Computed properties of CaAu2SiSe4 (I222)

CaAu2SiSe4 was modelled from BaAu2SiSe4 (I222; itself a constructed crystal) by replacing Ba by Ca.

How was it computed?
We optimised the atoms and lattice with plane-wave HSE06 in our DFT code, keeping the symmetry. For comparison we relaxed it with r2SCAN (our DFT code) and the machine-learned potential MACE-MPA-0.

Computing times, on virtual CPUs of a shared AMD EPYC server
Method | k-points | One run
HSE06 (our DFT code) | 5×5×5 | 2.2 min on 4 CPUs
r2SCAN (our DFT code) | 5×5×5 | 95 s on 1 CPU
MS0 (VASP) | 5×5×5 | not given
DD-r2SCANH (VASP) | 3×3×3 | not given
MACE-MPA-0 | n/a | under 1 s on 1 CPU
One run is the wall time to compute the 8-atom cell from scratch, at fixed geometry with those k-points, plus any analysis of its bands, orbitals and charges, which differs between methods. One run of DD-r2SCANH (VASP) leaves out the run for its permittivity.

The cell's proportions changed by 29% as it relaxed.

Where are the atoms?
The crystal is orthorhombic (I222). Its primitive cell in fractional coordinates:
a, b, c = 6.795, 6.795, 6.795 Å; α, β, γ = 122.9°, 90.6°, 116.52°
Si 0.5 0.5 0
Se 0.8334 0.8804 0.3375
Se 0.5429 0.4959 0.6625
Se 0.1666 0.5041 0.0469
Se 0.4571 0.1196 0.9531
Ca 0 0 0
Au 0.7125 0.2125 0.5
Au 0.2875 0.7875 0.5

Ca has 4 Se at 2.91 Å; Si has 4 Se at 2.30 Å.

What does the calculation predict?
Property | Method and value
Band gap (eV) | HSE06 gives 2.26, r2SCAN gives 1.57
Formation energy (eV/atom) | HSE06 gives −0.751, r2SCAN gives −0.752, MACE-MPA-0 gives −0.672
Volume per atom (Å³) | HSE06 gives 27.75, r2SCAN gives 26.52, MACE-MPA-0 gives 28.42
Harmonic-mean electron mass (m_e) | HSE06 gives 0.278, r2SCAN gives 0.274
Harmonic-mean hole mass (m_e) | HSE06 gives 0.62, r2SCAN gives 0.62
Highest TO phonon at Γ (cm⁻¹) | MACE-MPA-0 gives 377

In HSE06 the gap is indirect. PBEsol in our DFT code disagrees on the band gap, giving 0.83 eV.

What is known of its stability?
At 0 K, PBEsol in our DFT code finds it unstable against strain.